Relaxed crystal structures

La2C (R-3m), relaxed in PBEsol:
{"group": "R-3m", "cell": {"a": 3.664, "c": 20.555}, "sites": [["La", "6c", 0, 0, 0.2634], ["C", "3a", 0, 0, 0]]}

La4Sn5Si2 (Pmm2), relaxed in r2SCAN:
{"group": "Pmm2", "cell": {"a": 4.42, "b": 4.269, "c": 16.558}, "sites": [["La", "1a", 0, 0, 0.1151], ["La", "1b", 0, 0.5, 0.3246], ["La", "1b", 0, 0.5, 0.6407], ["La", "1a", 0, 0, 0.8904], ["Sn", "1d", 0.5, 0.5, 0.0092], ["Sn", "1a", 0, 0, 0.482], ["Sn", "1d", 0.5, 0.5, 0.4849], ["Sn", "1c", 0.5, 0, 0.7076], ["Sn", "1d", 0.5, 0.5, 0.8199], ["Si", "1d", 0.5, 0.5, 0.1777], ["Si", "1c", 0.5, 0, 0.2521]]}

La4Ge5Si2 (P2/m), relaxed in r2SCAN:
{"group": "P2/m", "cell": {"a": 7.125, "b": 4.519, "c": 8.153, "beta": 90.17}, "sites": [["La", "2m", 0.2488, 0, 0.6217], ["La", "2m", 0.2674, 0, 0.1309], ["Ge", "1b", 0, 0.5, 0], ["Ge", "2n", 0.0668, 0.5, 0.3498], ["Ge", "2n", 0.3862, 0.5, 0.8754], ["Si", "2n", 0.4121, 0.5, 0.3767]]}
